Relaxed structures: Pd(111) on TiO2(101) (anatase structure)

The metal film is strained to fit the substrate, and the learned potential PET-MAD placed it. DFT then relaxed the substrate's upper half and the film's two nearest planes, with the rest of the film rigid.

The substrate's slab alone (48 O and 24 Ti atoms), relaxed in r2SCAN+rVV10:
72
Lattice="-4.1556 3.5429 0 -9.3766 -10.6286 0 0 0 29.1113" pbc="T T F"
O -9.373 -8.618 5.5
O -8.068 -5.075 5.5
O -6.762 -1.533 5.5
O -5.457 2.01 5.5
O -10.72 -6.11 6.119
O -9.415 -2.567 6.119
O -3.954 -2.567 6.119
O -2.648 0.976 6.119
Ti -10.883 -8.061 6.312
Ti -9.578 -4.518 6.312
Ti -4.117 -4.518 6.312
Ti -2.812 -0.976 6.312
O -12.723 -7.383 6.902
O -7.262 -7.383 6.902
O -5.957 -3.84 6.902
O -4.652 -0.298 6.902
Ti -8.261 -9.027 6.95
Ti -6.956 -5.484 6.95
Ti -5.651 -1.941 6.95
Ti -4.346 1.602 6.95
O -10.04 -8.372 7.853
O -8.734 -4.829 7.853
O -7.429 -1.286 7.853
O -1.968 -1.286 7.853
O -12.087 -5.606 8.957
O -6.627 -5.606 8.957
O -5.321 -2.063 8.957
O -4.016 1.48 8.957
Ti -9.616 -8.528 9.723
Ti -8.311 -4.986 9.723
Ti -7.006 -1.443 9.723
Ti -1.545 -1.443 9.723
O -9.312 -6.629 9.871
O -8.007 -3.086 9.871
O -6.702 0.457 9.871
O -1.241 0.457 9.871
O -11.373 -7.881 10.398
O -10.067 -4.338 10.398
O -4.607 -4.338 10.398
O -3.301 -0.796 10.398
Ti -11.104 -5.968 10.512
Ti -5.644 -5.968 10.512
Ti -4.338 -2.426 10.512
Ti -3.033 1.117 10.512
O -8.591 -8.906 11.332
O -7.286 -5.363 11.332
O -5.981 -1.82 11.332
O -4.675 1.722 11.332
O -10.64 -6.139 12.423
O -9.335 -2.596 12.423
O -3.875 -2.596 12.423
O -2.569 0.947 12.423
Ti -8.225 -9.041 13.365
O -13.389 -7.138 13.384
O -7.928 -7.138 13.384
Ti -6.919 -5.498 13.365
O -6.623 -3.595 13.384
Ti -5.614 -1.956 13.365
O -5.318 -0.053 13.384
Ti -4.309 1.587 13.365
Ti -9.77 -6.46 13.938
Ti -8.464 -2.917 13.938
Ti -3.003 -2.917 13.938
Ti -1.698 0.626 13.938
O -9.94 -8.409 14.149
O -8.634 -4.866 14.149
O -7.329 -1.323 14.149
O -1.869 -1.323 14.149
O -11.274 -5.906 14.79
O -5.813 -5.906 14.79
O -4.508 -2.363 14.79
O -3.202 1.18 14.79

The strained film alone (48 Pd atoms), relaxed in r2SCAN+rVV10:
48
Lattice="-4.1556 3.5429 0 -9.3766 -10.6286 0 0 0 29.1113" pbc="T T F"
Pd -8.877 -8.624 16.96
Pd -10.954 -6.852 16.96
Pd -8.353 -5.966 16.96
Pd -5.751 -5.081 16.96
Pd -10.431 -4.195 16.96
Pd -7.829 -3.309 16.96
Pd -5.227 -2.424 16.96
Pd -2.626 -1.538 16.96
Pd -7.305 -0.652 16.96
Pd -4.703 0.234 16.96
Pd -2.102 1.119 16.96
Pd -4.18 2.891 16.96
Pd -10.429 -8.335 19.25
Pd -7.828 -7.45 19.25
Pd -12.507 -6.564 19.25
Pd -9.905 -5.678 19.25
Pd -7.304 -4.793 19.25
Pd -4.702 -3.907 19.25
Pd -9.382 -3.021 19.25
Pd -6.78 -2.135 19.25
Pd -4.178 -1.25 19.25
Pd -1.577 -0.364 19.25
Pd -6.256 0.522 19.25
Pd -3.654 1.407 19.25
Pd -9.903 -9.817 21.509
Pd -11.981 -8.046 21.509
Pd -9.379 -7.16 21.509
Pd -6.777 -6.274 21.509
Pd -11.457 -5.389 21.509
Pd -8.855 -4.503 21.509
Pd -6.254 -3.617 21.509
Pd -3.652 -2.731 21.509
Pd -8.331 -1.846 21.509
Pd -5.73 -0.96 21.509
Pd -3.128 -0.074 21.509
Pd -5.206 1.697 21.509
Pd -8.861 -8.636 23.756
Pd -10.939 -6.865 23.756
Pd -8.337 -5.979 23.756
Pd -5.736 -5.093 23.756
Pd -10.415 -4.208 23.756
Pd -7.813 -3.322 23.756
Pd -5.212 -2.436 23.756
Pd -2.61 -1.55 23.756
Pd -7.29 -0.665 23.756
Pd -4.688 0.221 23.756
Pd -2.086 1.107 23.756
Pd -4.164 2.878 23.756
